Relaxed structures: P2/c ScTaO4(110) on Cmc21 Cs2S3(010)

3 cells of ScTaO4(110) on 2 of Cs2S3(010), with [1-10] along [100]; the film is strained by +4.7% and +2.7% in the plane and −2.9% along its normal. The learned potential PET-MAD placed the film on the substrate, for up to three pairs of terminations. DFT then relaxed up to 6 Å on each side of the interface, with the rest of the substrate held and the rest of the film rigid, and the same atoms of each slab alone.

The interface (32 Cs, 120 O, 48 S, 30 Sc and 30 Ta atoms), relaxed in r2SCAN+rVV10:
260
Lattice="7.6703 0 0 0 15.9702 0 0 0 53.76" pbc="T T F"
Cs 7.667 0.148 7.187
Cs 7.667 8.133 7.187
Cs 3.835 5.561 7.377
Cs 3.835 13.546 7.377
S 2.157 2.639 8.107
S 5.506 2.642 8.119
S 2.157 10.625 8.107
S 5.506 10.627 8.119
S 3.83 1.474 8.531
S 3.83 9.459 8.531
S 7.662 5.481 9.46
S 7.662 13.466 9.46
S 1.686 6.635 9.898
S 5.971 6.634 9.904
S 1.686 14.62 9.898
S 5.971 14.619 9.904
Cs 0.005 1.77 10.682
Cs 0.005 9.755 10.682
Cs 3.834 3.892 11.013
Cs 3.834 11.877 11.013
Cs 3.835 7.94 12.506
Cs 3.835 15.926 12.506
Cs 0 5.717 12.878
Cs 0 13.702 12.878
S 1.674 2.646 13.593
S 5.996 2.646 13.593
S 1.674 10.631 13.593
S 5.996 10.631 13.593
S 0 1.493 14.044
S 0 9.478 14.044
S 3.835 5.485 14.965
S 3.835 13.47 14.965
S 2.161 6.638 15.415
S 5.509 6.638 15.415
S 2.161 14.623 15.415
S 5.509 14.623 15.415
Cs 3.835 1.725 16.131
Cs 3.835 9.71 16.131
Cs 0 3.948 16.503
Cs 0 11.933 16.503
Cs 0 7.94 17.982
Cs 0 15.926 17.982
Cs 3.835 5.717 18.355
Cs 3.835 13.702 18.355
S 2.161 2.646 19.07
S 5.509 2.646 19.07
S 2.161 10.631 19.07
S 5.509 10.631 19.07
S 3.835 1.493 19.52
S 3.835 9.478 19.52
S 0 5.485 20.441
S 0 13.47 20.441
S 1.674 6.638 20.892
S 5.996 6.638 20.892
S 1.674 14.623 20.892
S 5.996 14.623 20.892
Cs 0 1.725 21.607
Cs 0 9.71 21.607
Cs 3.835 3.948 21.979
Cs 3.835 11.933 21.979
Cs 3.822 8.124 23.215
Cs 3.834 15.862 23.695
Cs 0.011 13.792 23.838
Cs 0.012 5.601 23.993
S 1.682 2.494 24.418
S 5.994 2.494 24.432
S 5.95 10.662 24.59
S 0.006 1.3 24.73
S 1.717 10.664 24.677
S 7.658 9.542 25.032
S 3.931 5.487 25.798
S 3.868 14.221 26.728
S 2.116 5.536 26.837
S 2.15 15.386 26.832
S 5.734 5.573 26.913
S 5.574 15.408 26.861
Cs 3.838 2.514 27.259
Cs 3.77 8.452 27.321
Cs 7.607 12.849 27.384
Cs 7.643 2.647 27.635
O 7.641 5.24 28.994
O 7.644 10.464 28.959
O 4.176 10.916 28.975
O 7.637 15.767 29.007
O 4.038 0.402 29.271
O 3.995 5.921 29.294
Sc 1.989 0.043 29.46
Ta 5.768 5.268 29.504
Sc 1.963 5.643 29.489
Ta 5.782 15.657 29.506
Sc 2.052 10.859 29.606
Ta 5.877 10.407 29.667
O 5.417 3.501 29.883
O 1.522 1.923 30.049
O 5.455 8.671 30.014
O 5.461 13.927 29.984
O 1.47 7.449 30.081
O 1.458 12.621 30.094
O 6.138 0.738 31.111
O 2.281 4.379 31.168
O 6.15 6.108 31.172
O 2.314 9.731 31.198
O 6.131 11.393 31.218
O 2.296 14.983 31.205
Sc 5.313 2.535 31.717
Ta 1.409 2.633 31.775
O 7.354 3.41 31.946
Sc 5.254 7.837 31.861
Ta 1.361 7.95 31.866
Sc 5.247 13.217 31.863
Ta 1.362 13.296 31.88
O 3.414 1.634 32.024
O 7.348 8.8 32.02
O 3.403 12.232 31.99
O 7.337 14.082 32.023
O 3.369 6.946 32.055
O 1.028 0.93 32.733
O 4.722 4.404 32.73
O 0.98 6.254 32.732
O 4.728 9.723 32.783
O 1.01 11.589 32.776
O 4.711 15.071 32.752
Ta 3.038 5.211 32.907
Ta 3.057 10.556 32.931
Ta 3.028 15.921 32.898
Sc 6.822 5.225 32.964
Sc 6.855 10.587 33.037
Sc 6.825 15.951 32.97
O 2.065 3.54 33.542
O 5.875 1.749 33.64
O 2.063 8.886 33.56
O 2.076 14.18 33.561
O 5.883 7.027 33.673
O 5.863 12.363 33.67
O 3.083 0.656 34.674
O 3.083 5.98 34.674
O 3.083 11.303 34.674
O 6.886 4.19 34.775
O 6.886 9.514 34.775
O 6.886 14.837 34.775
Sc 2.112 2.457 35.345
Sc 2.112 7.78 35.345
Sc 2.112 13.104 35.345
Ta 5.876 2.494 35.406
Ta 5.876 7.817 35.406
Ta 5.876 13.141 35.406
O 4.178 3.307 35.535
O 4.178 8.63 35.535
O 4.178 13.953 35.535
O 0.233 1.483 35.55
O 0.233 6.807 35.55
O 0.233 12.13 35.55
O 5.534 0.808 36.328
O 1.584 4.311 36.344
O 5.534 6.131 36.328
O 1.584 9.635 36.344
O 5.534 11.454 36.328
O 1.584 14.958 36.344
Ta 7.557 5.13 36.477
Sc 3.651 5.162 36.539
Sc 3.651 10.486 36.539
Ta 7.557 10.453 36.477
Sc 3.651 15.809 36.539
Ta 7.557 15.776 36.477
O 6.549 3.426 37.105
O 6.549 8.749 37.105
O 6.549 14.072 37.105
O 2.686 1.64 37.209
O 2.686 6.963 37.209
O 2.686 12.287 37.209
O 7.553 0.582 38.233
O 7.553 5.906 38.233
O 7.553 11.229 38.233
O 3.686 4.116 38.334
O 3.686 9.44 38.334
O 3.686 14.763 38.334
Sc 6.582 2.383 38.904
Sc 6.582 7.706 38.904
Sc 6.582 13.029 38.904
Ta 2.676 2.42 38.965
Ta 2.676 7.743 38.965
Ta 2.676 13.067 38.965
O 4.704 1.409 39.109
O 0.978 3.232 39.094
O 4.704 6.732 39.109
O 0.978 8.556 39.094
O 4.704 12.056 39.109
O 0.978 13.879 39.094
O 2.334 0.734 39.887
O 6.055 4.237 39.903
O 2.334 6.057 39.887
O 6.055 9.561 39.903
O 2.334 11.38 39.887
O 6.055 14.884 39.903
Ta 4.357 5.055 40.037
Ta 4.357 10.379 40.037
Ta 4.357 15.702 40.037
Sc 0.451 5.088 40.098
Sc 0.451 10.412 40.098
Sc 0.451 15.735 40.098
O 3.349 3.352 40.664
O 3.349 8.675 40.664
O 3.349 13.998 40.664
O 7.157 1.566 40.768
O 7.157 6.889 40.768
O 7.157 12.213 40.768
O 4.352 0.506 41.776
O 4.352 5.83 41.776
O 4.352 11.153 41.776
O 0.485 3.998 41.896
O 0.485 9.321 41.896
O 0.485 14.645 41.896
Sc 3.394 2.283 42.441
Sc 3.394 7.606 42.441
Sc 3.394 12.93 42.441
Ta 7.189 2.303 42.535
Ta 7.189 7.626 42.535
Ta 7.189 12.949 42.535
O 1.556 1.274 42.672
O 5.507 3.131 42.678
O 1.556 6.597 42.672
O 5.507 8.454 42.678
O 1.556 11.921 42.672
O 5.507 13.777 42.678
O 6.826 0.605 43.417
O 2.879 4.102 43.428
O 6.826 5.928 43.417
O 2.879 9.426 43.428
O 6.826 11.252 43.417
O 2.879 14.749 43.428
Ta 1.184 4.913 43.6
Sc 4.956 4.992 43.617
Ta 1.184 10.236 43.6
Sc 4.956 10.316 43.617
Ta 1.184 15.559 43.6
Sc 4.956 15.639 43.617
O 4.119 1.476 44.284
O 0.286 3.143 44.275
O 4.119 6.799 44.284
O 0.286 8.466 44.275
O 4.119 12.123 44.284
O 0.286 13.79 44.275
O 1.076 0.282 45.332
O 1.076 5.605 45.332
O 1.076 10.929 45.332
O 4.759 4.154 45.425
O 4.759 9.477 45.425
O 4.759 14.801 45.425
Ta 4.412 2.428 45.883
Ta 4.412 7.751 45.883
Ta 4.412 13.074 45.883
Sc 0.593 2.05 45.965
Sc 0.593 7.374 45.965
Sc 0.593 12.697 45.965
O 6.147 1.943 46.498
O 6.147 7.267 46.498
O 6.147 12.59 46.498
O 2.629 2.384 46.568
O 2.629 7.707 46.568
O 2.629 13.031 46.568

The strained slab of P2/c ScTaO4(110) alone (120 O, 30 Sc and 30 Ta atoms), relaxed in r2SCAN+rVV10:
180
Lattice="7.6703 0 0 0 15.9702 0 0 0 30.72" pbc="T T F"
O 7.586 5.171 6.508
O 7.585 10.494 6.508
O 7.585 15.818 6.508
O 4.073 0.283 6.585
O 4.073 5.606 6.585
O 4.073 10.93 6.585
Sc 1.964 0.173 7.108
Sc 1.964 5.496 7.108
Sc 1.964 10.82 7.108
Ta 5.811 5.123 7.199
Ta 5.81 10.446 7.199
Ta 5.81 15.769 7.199
O 1.481 1.935 7.746
O 5.461 3.4 7.667
O 1.481 7.259 7.746
O 5.461 8.723 7.667
O 1.481 12.582 7.745
O 5.461 14.046 7.667
O 6.099 0.738 8.801
O 2.26 4.402 8.805
O 6.099 6.062 8.801
O 2.26 9.725 8.805
O 6.099 11.385 8.801
O 2.26 15.049 8.805
Ta 1.375 2.63 9.481
Sc 5.268 2.554 9.47
Sc 5.268 7.877 9.47
Ta 1.375 7.954 9.481
Sc 5.268 13.201 9.47
Ta 1.375 13.277 9.481
O 3.395 1.617 9.667
O 7.348 3.434 9.66
O 3.395 6.94 9.667
O 7.348 8.758 9.66
O 3.395 12.263 9.667
O 7.348 14.081 9.66
O 0.994 0.943 10.409
O 4.706 4.413 10.409
O 0.994 6.266 10.409
O 4.706 9.736 10.409
O 0.994 11.589 10.409
O 4.706 15.06 10.409
Ta 3.026 5.243 10.551
Sc 6.826 5.26 10.641
Ta 3.026 10.567 10.551
Sc 6.826 10.583 10.641
Ta 3.026 15.89 10.551
Sc 6.826 15.907 10.641
O 2.072 3.545 11.188
O 2.072 8.868 11.188
O 2.072 14.192 11.188
O 5.872 1.716 11.307
O 5.872 7.04 11.307
O 5.872 12.363 11.307
O 3.073 0.655 12.315
O 3.073 5.979 12.315
O 3.073 11.302 12.315
O 6.877 4.189 12.416
O 6.877 9.512 12.416
O 6.877 14.836 12.416
Sc 2.103 2.456 12.987
Ta 5.867 2.493 13.048
Sc 2.103 7.779 12.987
Ta 5.867 7.816 13.048
Sc 2.103 13.102 12.987
Ta 5.867 13.14 13.048
O 0.224 1.482 13.192
O 4.169 3.305 13.177
O 0.224 6.805 13.192
O 4.169 8.629 13.177
O 0.224 12.129 13.192
O 4.169 13.952 13.177
O 5.525 0.806 13.97
O 1.575 4.31 13.986
O 5.525 6.13 13.97
O 1.575 9.634 13.986
O 5.525 11.453 13.97
O 1.575 14.957 13.986
Ta 7.548 5.128 14.119
Ta 7.548 10.452 14.119
Ta 7.548 15.775 14.119
Sc 3.642 5.161 14.181
Sc 3.642 10.485 14.181
Sc 3.642 15.808 14.181
O 6.54 3.424 14.747
O 6.54 8.748 14.747
O 6.54 14.071 14.747
O 2.677 1.639 14.85
O 2.677 6.962 14.85
O 2.677 12.286 14.85
O 7.544 0.581 15.875
O 7.544 5.904 15.875
O 7.544 11.228 15.875
O 3.677 4.115 15.976
O 3.677 9.438 15.976
O 3.677 14.762 15.976
Sc 6.573 2.381 16.546
Sc 6.573 7.705 16.546
Sc 6.573 13.028 16.546
Ta 2.667 2.419 16.607
Ta 2.667 7.742 16.607
Ta 2.667 13.065 16.607
O 0.969 3.231 16.736
O 0.969 8.555 16.736
O 0.969 13.878 16.736
O 4.694 1.408 16.751
O 4.694 6.731 16.751
O 4.694 12.055 16.751
O 2.325 0.732 17.529
O 6.045 4.236 17.545
O 2.325 6.056 17.529
O 6.045 9.559 17.545
O 2.325 11.379 17.529
O 6.045 14.883 17.545
Sc 0.442 5.087 17.74
Ta 4.348 5.054 17.678
Sc 0.442 10.41 17.74
Ta 4.348 10.378 17.678
Sc 0.442 15.734 17.74
Ta 4.348 15.701 17.678
O 3.34 3.35 18.306
O 3.34 8.674 18.306
O 3.34 13.997 18.306
O 7.147 1.565 18.41
O 7.147 6.888 18.41
O 7.147 12.211 18.41
O 4.343 0.505 19.417
O 4.343 5.829 19.417
O 4.343 11.152 19.417
O 0.476 3.997 19.538
O 0.476 9.32 19.538
O 0.476 14.643 19.538
Sc 3.385 2.282 20.083
Sc 3.385 7.605 20.083
Sc 3.385 12.929 20.083
Ta 7.18 2.301 20.177
Ta 7.18 7.625 20.177
Ta 7.18 12.948 20.177
O 1.547 1.273 20.314
O 5.498 3.129 20.32
O 1.547 6.596 20.314
O 5.498 8.453 20.32
O 1.547 11.919 20.314
O 5.498 13.776 20.32
O 6.817 0.604 21.059
O 2.869 4.101 21.07
O 6.817 5.927 21.059
O 2.869 9.424 21.07
O 6.817 11.25 21.059
O 2.869 14.748 21.07
Ta 1.175 4.911 21.242
Ta 1.175 10.235 21.242
Ta 1.175 15.558 21.242
Sc 4.946 4.991 21.259
Sc 4.946 10.314 21.259
Sc 4.946 15.638 21.259
O 4.11 1.475 21.926
O 0.277 3.142 21.917
O 4.11 6.798 21.926
O 0.277 8.465 21.917
O 4.11 12.121 21.926
O 0.277 13.789 21.917
O 1.067 0.281 22.973
O 1.067 5.604 22.973
O 1.067 10.928 22.973
O 4.75 4.153 23.067
O 4.75 9.476 23.067
O 4.75 14.8 23.067
Ta 4.403 2.426 23.525
Ta 4.403 7.75 23.525
Ta 4.403 13.073 23.525
Sc 0.584 2.049 23.606
Sc 0.584 7.372 23.606
Sc 0.584 12.696 23.606
O 6.138 1.942 24.14
O 6.138 7.266 24.14
O 6.138 12.589 24.14
O 2.62 2.383 24.21
O 2.62 7.706 24.21
O 2.62 13.03 24.21
